Relaxed structures from a DFT study of Ga on Si's site at the stacking fault (4,1) on (0001) in SiC (P63mc); 4H polytype

They can include metastable forms, forms that only their symmetry keeps from distorting, and reference structures, such as a clean host or a free molecule. Many lattices were held, and may come from another functional. Learned potentials proposed many of the starting structures, and made any amorphous part.

A periodic cell with the fault and a point defect at one site (108 C, 1 Ga and 107 Si atoms, charge -1), relaxed in r2SCAN:
216
Lattice="9.2277 -5.3276 0 0 10.6552 0 0 0 22.6585" pbc="T T T"
Si 4.614 -2.664 0.002
Si 7.689 -2.664 0.001
Si 0 0 0.001
Si 3.075 0 0.001
Si 6.151 0 0.002
Si 1.537 2.663 0.001
Si 4.613 2.663 0.001
Si 7.69 2.663 0.002
Si 0 5.327 0.002
Si 3.076 5.327 0.002
Si 6.152 5.327 0.002
Si 1.538 7.991 0.001
C 4.614 -2.664 1.894
C 7.69 -2.664 1.894
C 0 0 1.894
C 3.076 0 1.894
C 6.152 0 1.894
C 1.538 2.663 1.894
C 4.614 2.663 1.894
C 7.69 2.663 1.894
C 0 5.327 1.894
C 3.076 5.327 1.894
C 6.152 5.327 1.894
C 1.538 7.991 1.894
Si 6.152 -3.552 2.519
Si 1.538 -0.888 2.52
Si 4.614 -0.888 2.52
Si 7.69 -0.888 2.519
Si 0 1.775 2.52
Si 3.076 1.775 2.52
Si 6.152 1.775 2.52
Si 1.538 4.439 2.52
Si 4.614 4.439 2.52
Si 7.69 4.439 2.52
Si 0 7.103 2.52
Si 3.076 7.103 2.52
C 6.152 -3.553 4.403
C 1.538 -0.888 4.404
C 4.615 -0.889 4.404
C 7.691 -0.888 4.403
C 0 1.776 4.404
C 3.076 1.775 4.404
C 6.152 1.775 4.403
C 1.538 4.44 4.404
C 4.613 4.44 4.403
C 7.689 4.439 4.404
C 0 7.104 4.403
C 3.077 7.103 4.403
Si 7.69 -4.44 5.039
Si 3.076 -1.776 5.039
Si 6.154 -1.777 5.037
Si 1.538 0.887 5.041
Si 4.614 0.888 5.039
Si 7.69 0.888 5.039
Si 0 3.551 5.039
Si 3.076 3.551 5.039
Si 6.15 3.55 5.037
Si 1.538 6.217 5.037
Si 4.614 6.215 5.039
Si 0 8.879 5.039
C 7.691 -4.441 6.927
C 3.077 -1.775 6.927
C 6.157 -1.779 6.923
C 1.538 0.888 6.928
C 4.614 0.887 6.927
C 7.69 0.888 6.929
C 6.148 3.549 6.923
C 0.002 3.551 6.927
C 3.075 3.551 6.927
C 1.539 6.22 6.923
C 4.614 6.215 6.929
C 0 8.88 6.927
Si 6.154 -3.553 7.558
Si 1.538 -0.887 7.563
Si 4.62 -0.891 7.553
Si 7.693 -0.89 7.558
Si 0.001 1.775 7.563
Si 3.075 1.775 7.563
Si 6.15 1.774 7.558
Si 1.538 4.445 7.553
Si 4.612 4.438 7.558
Si 7.685 4.436 7.553
Si 0.001 7.105 7.558
Si 3.077 7.106 7.558
C 1.539 -0.886 9.442
C 4.625 -0.895 9.425
C 7.694 -0.889 9.44
C 0.002 1.774 9.442
C 3.075 1.774 9.442
C 6.15 1.772 9.44
C 4.61 4.438 9.44
C 7.679 4.433 9.425
C 1.538 4.452 9.425
C 0 7.107 9.44
C 3.078 7.107 9.44
C 6.155 7.1 9.44
Si 4.619 -2.664 10.071
Si 7.696 -2.667 10.074
Si 3.09 -0.008 10.076
Si 6.155 -0.005 10.071
Si 1.538 2.679 10.076
Si 4.609 2.66 10.074
Si 7.685 2.663 10.071
Si 0.003 5.331 10.071
Si 3.074 5.331 10.071
Si 6.15 5.323 10.071
Si 9.215 5.319 10.076
Si 1.539 7.997 10.074
C 3.166 -0.052 11.919
C 1.538 2.767 11.919
C 9.139 5.276 11.919
C 7.695 -2.667 11.958
C 6.169 -0.005 11.957
C 9.224 0.017 11.957
C 4.609 2.661 11.958
C 7.678 2.651 11.957
C 3.081 5.344 11.957
C 6.136 5.323 11.957
C 1.539 7.997 11.958
C 4.627 7.979 11.958
Si 3.091 -1.773 12.572
Si 6.159 -1.78 12.579
Ga 1.539 0.888 12.581
Si 4.618 0.873 12.572
Si 7.69 0.888 12.579
Si 6.146 3.548 12.579
Si 0.011 3.562 12.572
Si 3.066 3.562 12.572
Si 9.214 3.555 12.572
Si 1.539 6.223 12.579
Si 4.615 6.215 12.579
Si 7.687 6.201 12.572
C 7.691 -4.44 14.471
C 3.076 -1.775 14.471
C 6.153 -1.776 14.472
C 4.613 0.888 14.471
C 7.69 0.888 14.472
C 0.001 3.55 14.471
C 3.075 3.551 14.471
C 6.152 3.551 14.472
C 1.538 6.216 14.472
C 4.614 6.215 14.472
C 0.001 8.88 14.471
C 1.538 0.887 14.585
Si 6.155 -3.554 15.096
Si 1.538 -0.879 15.111
Si 4.612 -0.887 15.096
Si 7.693 -0.89 15.096
Si 0.008 1.771 15.111
Si 3.068 1.771 15.111
Si 6.149 1.774 15.096
Si 1.538 4.436 15.096
Si 4.611 4.438 15.096
Si 7.693 4.441 15.096
Si 0 7.107 15.096
Si 3.076 7.107 15.096
C 6.151 -3.552 16.996
C 9.218 -3.546 17.013
C 4.613 -0.888 16.998
C 7.689 -0.887 16.996
C 3.086 1.781 17.013
C 6.153 1.776 16.996
C 1.538 4.438 16.997
C 4.615 4.44 16.996
C 7.691 4.44 16.998
C 0 7.102 16.996
C 3.076 7.102 16.996
C 1.538 9.755 17.013
Si 7.688 -4.439 17.625
Si 6.151 -1.776 17.62
Si 9.226 -1.776 17.625
Si 1.538 0.888 17.617
Si 4.616 0.889 17.626
Si 7.69 0.888 17.619
Si 3.078 3.552 17.626
Si 6.153 3.552 17.62
Si 1.538 6.214 17.62
Si 4.614 6.215 17.619
Si 0.001 8.877 17.625
Si 3.076 8.877 17.626
C 3.078 -1.777 19.523
C 6.152 -1.776 19.519
C 1.538 0.888 19.519
C 4.616 0.886 19.523
C 7.689 0.888 19.518
C 0 3.554 19.522
C 3.075 3.554 19.523
C 6.151 3.551 19.519
C 9.225 3.55 19.523
C 1.538 6.216 19.519
C 4.614 6.215 19.518
C 7.687 6.214 19.523
Si 6.151 -3.552 20.14
Si 1.538 -0.888 20.139
Si 4.615 -0.889 20.142
Si 7.69 -0.888 20.141
Si 0 1.775 20.139
Si 3.075 1.775 20.139
Si 6.152 1.775 20.141
Si 1.538 4.441 20.142
Si 4.614 4.44 20.141
Si 7.688 4.439 20.142
Si -0.001 7.103 20.14
Si 3.076 7.103 20.141
C 6.151 -3.552 22.03
C 1.538 -0.889 22.03
C 4.614 -0.888 22.031
C 7.689 -0.888 22.03
C -0.001 1.776 22.03
C 3.076 1.776 22.03
C 6.152 1.776 22.03
C 1.538 4.44 22.031
C 4.614 4.44 22.03
C 7.689 4.439 22.031
C 0 7.103 22.03
C 3.076 7.102 22.03

A periodic cell with the fault and a point defect at one site (108 C, 1 Ga and 107 Si atoms, charge -1), relaxed in r2SCAN:
216
Lattice="9.2277 -5.3276 0 0 10.6552 0 0 0 22.6585" pbc="T T T"
Si 4.614 -2.664 0.002
Si 7.69 -2.664 0.002
Si 0 0 0.003
Si 3.075 0 0.003
Si 6.152 0 0.001
Si 1.538 2.663 0.003
Si 4.613 2.664 0.002
Si 7.69 2.664 0.003
Si 0 5.328 0.002
Si 3.076 5.327 0.001
Si 6.152 5.328 0.003
Si 1.538 7.992 0.003
C 4.614 -2.664 1.892
C 7.69 -2.664 1.893
C 0 0 1.893
C 3.076 0 1.893
C 6.151 0 1.889
C 1.538 2.664 1.893
C 4.613 2.664 1.892
C 7.689 2.664 1.893
C 0 5.328 1.892
C 3.076 5.328 1.889
C 6.152 5.327 1.893
C 1.538 7.991 1.893
Si 6.152 -3.552 2.522
Si 1.538 -0.888 2.523
Si 4.615 -0.888 2.519
Si 7.689 -0.887 2.519
Si 0 1.776 2.523
Si 3.075 1.776 2.522
Si 6.151 1.775 2.519
Si 1.538 4.44 2.519
Si 4.612 4.44 2.519
Si 7.69 4.44 2.523
Si 0 7.104 2.522
Si 3.076 7.102 2.519
C 6.152 -3.552 4.403
C 1.539 -0.889 4.404
C 4.616 -0.888 4.399
C 7.688 -0.886 4.399
C 0 1.777 4.404
C 3.075 1.775 4.404
C 6.15 1.774 4.399
C 1.539 4.442 4.399
C 4.611 4.44 4.399
C 7.688 4.439 4.404
C -0.001 7.104 4.403
C 3.077 7.101 4.399
Si 7.691 -4.44 5.045
Si 3.08 -1.779 5.035
Si 6.153 -1.776 5.039
Si 1.536 0.887 5.045
Si 4.612 0.886 5.039
Si 7.689 0.889 5.039
Si 6.147 3.549 5.035
Si 0 3.557 5.035
Si 3.074 3.551 5.04
Si 1.538 6.217 5.039
Si 4.615 6.214 5.039
Si 0 8.881 5.044
C 7.691 -4.441 6.93
C 3.087 -1.783 6.912
C 6.156 -1.777 6.927
C 1.536 0.887 6.93
C 4.611 0.884 6.927
C 7.688 0.892 6.927
C 6.14 3.545 6.912
C 0 3.565 6.912
C 3.071 3.551 6.928
C 1.539 6.219 6.927
C 4.616 6.212 6.928
C 0 8.881 6.93
Si 6.157 -3.555 7.559
Si 1.551 -0.896 7.563
Si 4.616 -0.892 7.557
Si 7.692 -0.884 7.557
Si 0 1.791 7.563
Si 3.07 1.773 7.559
Si 6.146 1.776 7.557
Si 1.535 4.444 7.557
Si 4.611 4.435 7.558
Si 7.676 4.432 7.563
Si 0 7.109 7.559
Si 3.081 7.103 7.557
C 6.156 -3.555 9.443
C 1.627 -0.94 9.406
C 4.63 -0.893 9.443
C 7.685 -0.871 9.443
C 3.071 1.773 9.443
C 6.139 1.763 9.443
C 0 1.879 9.406
C 4.596 4.435 9.443
C 7.6 4.388 9.406
C 1.542 4.457 9.443
C 0 7.109 9.443
C 3.088 7.091 9.443
Si 4.62 -2.668 10.065
Si 7.7 -2.654 10.058
Ga 0 0 10.07
Si 3.079 -0.014 10.059
Si 6.151 0 10.065
Si 1.527 2.674 10.058
Si 4.607 2.66 10.065
Si 7.675 2.667 10.058
Si 0 5.335 10.064
Si 3.076 5.327 10.066
Si 6.148 5.313 10.058
Si 1.552 7.995 10.058
C 4.614 -2.664 11.958
C 7.689 -2.665 11.958
C 3.074 0 11.958
C 6.151 0 11.96
C 1.537 2.662 11.958
C 4.613 2.663 11.958
C 7.69 2.664 11.958
C -0.001 5.328 11.958
C 3.075 5.327 11.96
C 6.153 5.328 11.958
C 1.537 7.992 11.958
C -0.001 0 12.073
Si 7.698 -4.445 12.593
Si 3.073 -1.775 12.576
Si 6.154 -1.778 12.578
Si 1.529 0.883 12.593
Si 4.61 0.887 12.578
Si 7.69 0.891 12.578
Si -0.001 3.549 12.576
Si 3.073 3.549 12.578
Si 6.154 3.553 12.577
Si 1.537 6.219 12.578
Si 4.617 6.214 12.578
Si -0.001 8.889 12.593
C 7.679 -4.434 14.491
C 3.075 -1.776 14.473
C 6.15 -1.776 14.474
C 1.548 0.894 14.491
C 4.614 0.889 14.473
C 7.69 0.886 14.473
C -0.001 3.551 14.473
C 3.077 3.552 14.473
C 6.152 3.552 14.473
C 1.537 6.214 14.473
C 4.613 6.216 14.474
C 0 8.867 14.491
Si 6.148 -3.55 15.106
Si 1.536 -0.887 15.102
Si 4.612 -0.887 15.098
Si 7.689 -0.889 15.098
Si 0 1.774 15.102
Si 3.078 1.777 15.106
Si 6.153 1.776 15.098
Si 1.538 4.438 15.098
Si 4.614 4.44 15.098
Si 7.691 4.44 15.102
Si 0 7.1 15.106
Si 3.074 7.103 15.098
C 6.148 -3.55 17.002
C 1.538 -0.889 17
C 4.613 -0.887 16.997
C 7.689 -0.889 16.996
C 0 1.776 17
C 3.079 1.778 17.002
C 6.153 1.776 16.996
C 1.538 4.438 16.996
C 4.614 4.441 16.996
C 7.689 4.439 17
C 0 7.099 17.002
C 3.074 7.103 16.997
Si 7.688 -4.439 17.624
Si 3.075 -1.776 17.623
Si 6.15 -1.775 17.624
Si 1.539 0.888 17.623
Si 4.615 0.888 17.624
Si 7.689 0.886 17.624
Si 0 3.551 17.623
Si 3.077 3.552 17.624
Si 6.152 3.552 17.623
Si 1.538 6.214 17.624
Si 4.612 6.216 17.624
Si 0 8.878 17.624
C 7.689 -4.44 19.519
C 3.076 -1.776 19.519
C 6.152 -1.775 19.519
C 1.538 0.888 19.519
C 4.614 0.888 19.519
C 7.689 0.887 19.519
C 0 3.552 19.518
C 3.076 3.552 19.519
C 6.151 3.552 19.518
C 1.538 6.215 19.519
C 4.613 6.215 19.519
C 0 8.879 19.519
Si 6.151 -3.552 20.142
Si 1.538 -0.888 20.142
Si 4.614 -0.888 20.142
Si 7.69 -0.888 20.142
Si 0 1.776 20.142
Si 3.076 1.776 20.142
Si 6.152 1.776 20.142
Si 1.538 4.439 20.142
Si 4.614 4.44 20.142
Si 7.69 4.439 20.142
Si 0 7.103 20.142
Si 3.076 7.103 20.142
C 6.151 -3.552 22.028
C 1.538 -0.888 22.028
C 4.613 -0.888 22.028
C 7.69 -0.888 22.028
C 0 1.776 22.028
C 3.076 1.776 22.028
C 6.152 1.776 22.028
C 1.537 4.439 22.028
C 4.614 4.44 22.028
C 7.69 4.44 22.028
C 0 7.103 22.028
C 3.075 7.104 22.028

A periodic cell with the fault and a point defect at one site (108 C, 1 Ga and 107 Si atoms, charge -1), relaxed in r2SCAN:
216
Lattice="9.2277 -5.3276 0 0 10.6552 0 0 0 22.6585" pbc="T T T"
Si 4.614 -2.665 0.001
Si 7.69 -2.664 0.001
Si 0.001 0 0
Si 3.077 0 0.001
Si 6.152 0 0
Si 1.539 2.664 0
Si 4.615 2.663 0
Si 7.691 2.664 0.001
Si 0 5.328 0.001
Si 3.077 5.327 0
Si 6.154 5.328 0.001
Si 1.539 7.99 0.001
C 7.689 -2.663 1.896
C 0 0 1.896
C 3.076 0 1.897
C 6.153 0 1.896
C 1.539 2.663 1.896
C 4.615 2.664 1.896
C 7.691 2.664 1.896
C 0 5.328 1.897
C 3.077 5.327 1.895
C 6.153 5.328 1.896
C 1.539 7.99 1.896
C 4.614 7.99 1.897
Si 6.152 -3.552 2.52
Si 1.538 -0.889 2.518
Si 4.614 -0.888 2.518
Si 7.69 -0.888 2.52
Si 0 1.776 2.518
Si 3.077 1.776 2.519
Si 6.153 1.776 2.518
Si 1.539 4.439 2.518
Si 4.615 4.44 2.518
Si 7.691 4.44 2.519
Si 0.001 7.103 2.52
Si 3.076 7.102 2.519
C 6.152 -3.552 4.406
C 1.538 -0.888 4.405
C 4.614 -0.888 4.405
C 7.69 -0.889 4.406
C 0 1.775 4.405
C 3.076 1.775 4.406
C 6.152 1.775 4.405
C 1.539 4.439 4.405
C 4.614 4.44 4.405
C 7.69 4.439 4.406
C 0 7.103 4.406
C 3.076 7.103 4.406
Si 7.69 -4.44 5.038
Si 3.076 -1.776 5.037
Si 6.152 -1.776 5.039
Si 1.538 0.887 5.038
Si 4.614 0.888 5.038
Si 7.69 0.887 5.039
Si 0.001 3.551 5.037
Si 3.076 3.551 5.038
Si 6.152 3.551 5.037
Si 1.538 6.215 5.038
Si 4.614 6.215 5.038
Si 0 8.879 5.038
C 7.69 -4.44 6.929
C 3.076 -1.775 6.927
C 6.152 -1.777 6.929
C 1.538 0.887 6.929
C 4.614 0.887 6.929
C 7.69 0.887 6.929
C 0.002 3.55 6.927
C 3.076 3.551 6.928
C 6.151 3.55 6.927
C 1.538 6.215 6.929
C 4.614 6.215 6.929
C 0 8.878 6.929
Si 6.152 -3.553 7.558
Si 1.538 -0.888 7.557
Si 4.613 -0.889 7.557
Si 7.692 -0.89 7.555
Si 0.001 1.775 7.557
Si 3.076 1.775 7.558
Si 6.152 1.775 7.557
Si 1.538 4.438 7.557
Si 4.614 4.438 7.557
Si 7.688 4.438 7.555
Si 0 7.103 7.558
Si 3.076 7.105 7.555
C 6.152 -3.553 9.441
C 1.538 -0.888 9.439
C 4.614 -0.888 9.439
C 7.694 -0.892 9.436
C 0.001 1.774 9.439
C 3.076 1.775 9.44
C 6.152 1.774 9.439
C 1.539 4.438 9.439
C 4.614 4.438 9.439
C 7.686 4.436 9.435
C 0.001 7.102 9.441
C 3.076 7.107 9.436
Si 4.614 -2.663 10.073
Si 7.692 -2.666 10.072
Si 3.076 0 10.077
Si 6.157 -0.004 10.067
Si 1.54 2.662 10.076
Si 4.613 2.662 10.077
Si 7.688 2.662 10.072
Si 0.003 5.325 10.072
Si 3.076 5.332 10.067
Si 6.15 5.325 10.072
Si 9.223 5.324 10.067
Si 1.538 7.993 10.072
C 6.163 -0.008 11.939
C 3.076 5.339 11.939
C 9.218 5.321 11.939
C 4.615 -2.661 11.956
C 7.693 -2.668 11.955
C 3.076 0.001 11.956
C 1.541 2.662 11.956
C 4.613 2.662 11.957
C 7.687 2.66 11.955
C 0.004 5.325 11.955
C 6.148 5.326 11.955
C 1.537 7.994 11.955
Si 3.076 -1.771 12.588
Si 6.157 -1.777 12.585
Si 1.526 0.88 12.59
Si 4.627 0.879 12.59
Si 7.692 0.882 12.585
Si 0.006 3.547 12.588
Si 6.147 3.548 12.587
Si 3.077 3.566 12.59
Si 9.223 3.551 12.585
Si 1.54 6.219 12.585
Si 4.611 6.218 12.585
Si 7.688 6.21 12.585
C 1.449 0.835 14.433
C 4.705 0.835 14.433
C 3.076 3.655 14.434
C 3.076 -1.771 14.472
C 6.166 -1.79 14.47
C 7.708 0.882 14.47
C 0.006 3.547 14.472
C 6.147 3.548 14.471
C 9.215 3.538 14.47
C 1.534 6.232 14.47
C 4.619 6.232 14.47
C 7.673 6.21 14.47
Si 6.152 -3.553 15.097
Si 9.225 -3.569 15.091
Si 4.63 -0.885 15.09
Si 7.698 -0.893 15.097
Ga 3.076 1.775 15.1
Si 6.156 1.759 15.09
Si 4.603 4.45 15.09
Si 7.683 4.435 15.097
Si 1.55 4.45 15.091
Si 0 7.103 15.096
Si 3.076 7.11 15.097
Si 1.523 9.771 15.091
C 6.153 -3.553 16.995
C 1.538 -0.887 16.994
C 4.616 -0.887 16.994
C 7.692 -0.89 16.995
C 0.002 1.773 16.994
C 6.152 1.773 16.994
C 1.541 4.439 16.994
C 4.612 4.44 16.994
C 7.69 4.438 16.995
C 0 7.103 16.995
C 3.077 7.104 16.995
C 3.077 1.775 17.106
Si 7.693 -4.44 17.619
Si 3.077 -1.772 17.616
Si 6.151 -1.775 17.618
Si 1.547 0.891 17.634
Si 4.607 0.892 17.633
Si 7.688 0.888 17.618
Si 0.005 3.548 17.616
Si 3.077 3.542 17.634
Si 6.148 3.549 17.615
Si 1.539 6.213 17.618
Si 4.614 6.213 17.618
Si 0.003 8.88 17.618
C 3.077 -1.774 19.518
C 6.155 -1.777 19.518
C 1.53 0.882 19.535
C 4.625 0.882 19.535
C 7.693 0.887 19.518
C 0.003 3.55 19.519
C 3.077 3.563 19.535
C 6.151 3.55 19.518
C 1.539 6.217 19.518
C 4.615 6.217 19.518
C 7.689 6.215 19.519
C 0 8.878 19.518
Si 6.153 -3.552 20.137
Si 4.618 -0.889 20.143
Si 7.693 -0.889 20.137
Si 0 1.774 20.142
Si 3.078 1.776 20.135
Si 6.155 1.774 20.142
Si 1.54 4.442 20.143
Si 4.615 4.441 20.143
Si 7.689 4.438 20.137
Si 0.001 7.103 20.137
Si 3.077 7.105 20.137
Si 1.537 9.766 20.142
C 6.153 -3.552 22.03
C 9.227 -3.55 22.034
C 4.615 -0.891 22.034
C 7.69 -0.888 22.03
C 3.077 1.776 22.032
C 6.155 1.777 22.034
C 1.537 4.441 22.034
C 4.617 4.441 22.034
C 7.691 4.44 22.03
C 0.001 7.103 22.03
C 3.077 7.103 22.03
C 1.539 9.765 22.034

A periodic cell with the fault and a point defect at one site (108 C, 1 Ga and 107 Si atoms, charge -1), relaxed in r2SCAN:
216
Lattice="9.2277 -5.3276 0 0 10.6552 0 0 0 22.6585" pbc="T T T"
Si 4.614 -2.665 0.001
Si 7.689 -2.663 0.001
Si 0 0 0.002
Si 3.076 0.001 0.004
Si 6.152 0 0.002
Si 1.539 2.663 0.004
Si 4.613 2.663 0.004
Si 7.691 2.664 0.001
Si -0.001 5.328 0.001
Si 3.076 5.328 0.002
Si 6.153 5.328 0.001
Si 1.538 7.991 0.001
C 7.688 -2.662 1.888
C 0.001 0 1.89
C 3.076 0 1.892
C 6.151 0 1.89
C 9.226 0.001 1.888
C 1.538 2.664 1.892
C 4.614 2.664 1.892
C 7.691 2.665 1.888
C 3.076 5.327 1.89
C 6.154 5.328 1.888
C 1.538 7.989 1.888
C 4.613 7.989 1.888
Si 6.152 -3.552 2.519
Si 9.226 -3.55 2.519
Si 4.613 -0.89 2.519
Si 7.689 -0.887 2.521
Si 3.076 1.776 2.533
Si 6.154 1.777 2.519
Si 1.536 4.441 2.519
Si 4.616 4.441 2.519
Si 7.691 4.441 2.521
Si 0 7.104 2.519
Si 3.076 7.102 2.521
Si 1.539 9.765 2.519
C 6.152 -3.552 4.399
C 9.222 -3.549 4.393
C 4.615 -0.894 4.393
C 7.689 -0.888 4.403
C 3.076 1.776 4.413
C 6.157 1.778 4.394
C 1.533 4.443 4.393
C 4.619 4.443 4.393
C 7.691 4.44 4.403
C 0 7.104 4.399
C 3.076 7.102 4.403
C 1.537 9.761 4.393
Si 7.689 -4.438 5.039
Si 3.076 -1.774 5.036
Si 6.152 -1.778 5.039
Si 1.527 0.881 5.043
Si 4.625 0.881 5.044
Si 7.691 0.889 5.039
Si 0.002 3.551 5.036
Si 3.076 3.565 5.044
Si 6.15 3.551 5.036
Si 1.536 6.216 5.039
Si 4.616 6.216 5.039
Si 0 8.878 5.039
C 3.076 -1.771 6.927
C 6.163 -1.789 6.93
C 1.447 0.836 6.892
C 4.704 0.836 6.892
C 7.707 0.885 6.93
C 0.004 3.549 6.927
C 6.148 3.55 6.927
C 9.217 3.538 6.93
C 3.076 3.656 6.892
C 1.531 6.232 6.93
C 4.62 6.232 6.93
C 7.672 6.213 6.93
Si 9.225 -3.565 7.543
Si 4.627 -0.884 7.543
Si 7.695 -0.891 7.548
Si 6.155 1.763 7.543
Si 1.548 4.449 7.543
Si 4.604 4.449 7.543
Si 7.685 4.437 7.548
Si 3.076 7.109 7.548
Si 1.525 9.771 7.543
Si 6.152 -3.552 7.552
Ga 3.076 1.776 7.563
Si 0 7.104 7.552
C 6.152 -3.552 9.445
C 1.539 -0.887 9.442
C 4.613 -0.887 9.442
C 7.69 -0.888 9.441
C 0.001 1.777 9.442
C 6.151 1.777 9.442
C 1.538 4.438 9.442
C 4.614 4.438 9.442
C 7.689 4.439 9.442
C 0 7.103 9.445
C 3.076 7.104 9.442
C 3.076 1.776 9.561
Si 4.613 -2.661 10.063
Si 7.693 -2.665 10.063
Si 0.003 0.002 10.061
Si 3.076 0.009 10.08
Si 6.149 0.001 10.061
Si 1.546 2.659 10.08
Si 4.606 2.659 10.08
Si 7.687 2.663 10.063
Si 0.003 5.325 10.063
Si 3.076 5.324 10.061
Si 6.149 5.325 10.063
Si 1.539 7.995 10.063
C 7.689 -2.662 11.959
C 0.001 0 11.958
C 3.076 -0.012 11.977
C 6.151 0 11.958
C 9.226 0 11.959
C 1.527 2.67 11.977
C 4.624 2.67 11.977
C 7.691 2.665 11.959
C 3.076 5.327 11.958
C 6.154 5.328 11.959
C 1.539 7.99 11.959
C 4.613 7.99 11.959
Si 7.691 -4.439 12.578
Si 6.15 -1.776 12.578
Si 9.224 -1.774 12.587
Si 1.539 0.889 12.583
Si 4.613 0.889 12.583
Si 7.689 0.889 12.578
Si 3.076 3.55 12.583
Si 6.155 3.554 12.587
Si 1.538 6.214 12.578
Si 4.614 6.214 12.578
Si 0.001 8.88 12.578
Si 3.076 8.876 12.587
C 7.69 -4.439 14.472
C 6.151 -1.776 14.472
C 9.224 -1.773 14.478
C 1.537 0.888 14.476
C 4.615 0.887 14.476
C 7.689 0.889 14.472
C 3.076 3.553 14.476
C 6.156 3.554 14.478
C 1.538 6.215 14.472
C 4.614 6.214 14.472
C 0.001 8.88 14.472
C 3.076 8.875 14.478
Si 6.152 -3.552 15.099
Si 1.539 -0.889 15.101
Si 4.613 -0.889 15.101
Si 7.687 -0.887 15.102
Si 0 1.777 15.101
Si 3.076 1.776 15.101
Si 6.152 1.777 15.101
Si 1.537 4.439 15.101
Si 4.615 4.439 15.101
Si 7.692 4.441 15.102
Si 0 7.103 15.099
Si 3.076 7.101 15.102
C 6.152 -3.552 16.994
C 1.538 -0.888 16.996
C 4.614 -0.888 16.996
C 7.688 -0.887 16.996
C 0 1.777 16.996
C 3.076 1.776 16.996
C 6.152 1.776 16.996
C 1.538 4.44 16.996
C 4.614 4.44 16.996
C 7.691 4.441 16.996
C 0 7.104 16.995
C 3.076 7.102 16.996
Si 7.69 -4.439 17.624
Si 3.076 -1.777 17.624
Si 6.151 -1.776 17.624
Si 1.538 0.888 17.624
Si 4.614 0.888 17.624
Si 7.69 0.889 17.624
Si -0.001 3.552 17.624
Si 3.076 3.552 17.624
Si 6.153 3.552 17.623
Si 1.538 6.215 17.624
Si 4.614 6.215 17.624
Si 0.001 8.879 17.624
C 7.69 -4.439 19.516
C 3.076 -1.776 19.516
C 6.152 -1.776 19.516
C 1.538 0.888 19.516
C 4.614 0.888 19.516
C 7.69 0.888 19.516
C 0 3.552 19.516
C 3.076 3.552 19.516
C 6.152 3.552 19.516
C 1.538 6.215 19.516
C 4.614 6.215 19.516
C 0.001 8.879 19.516
Si 6.152 -3.552 20.142
Si 1.538 -0.888 20.142
Si 4.614 -0.888 20.142
Si 7.69 -0.888 20.141
Si 0 1.776 20.142
Si 3.076 1.776 20.143
Si 6.152 1.776 20.142
Si 1.538 4.439 20.143
Si 4.614 4.439 20.142
Si 7.69 4.44 20.141
Si 0 7.104 20.142
Si 3.076 7.103 20.141
C 6.152 -3.552 22.024
C 1.538 -0.888 22.026
C 4.614 -0.888 22.026
C 7.689 -0.888 22.024
C 0 1.776 22.026
C 3.076 1.776 22.026
C 6.152 1.776 22.026
C 1.538 4.439 22.026
C 4.614 4.439 22.026
C 7.69 4.44 22.024
C 0 7.104 22.024
C 3.076 7.103 22.024
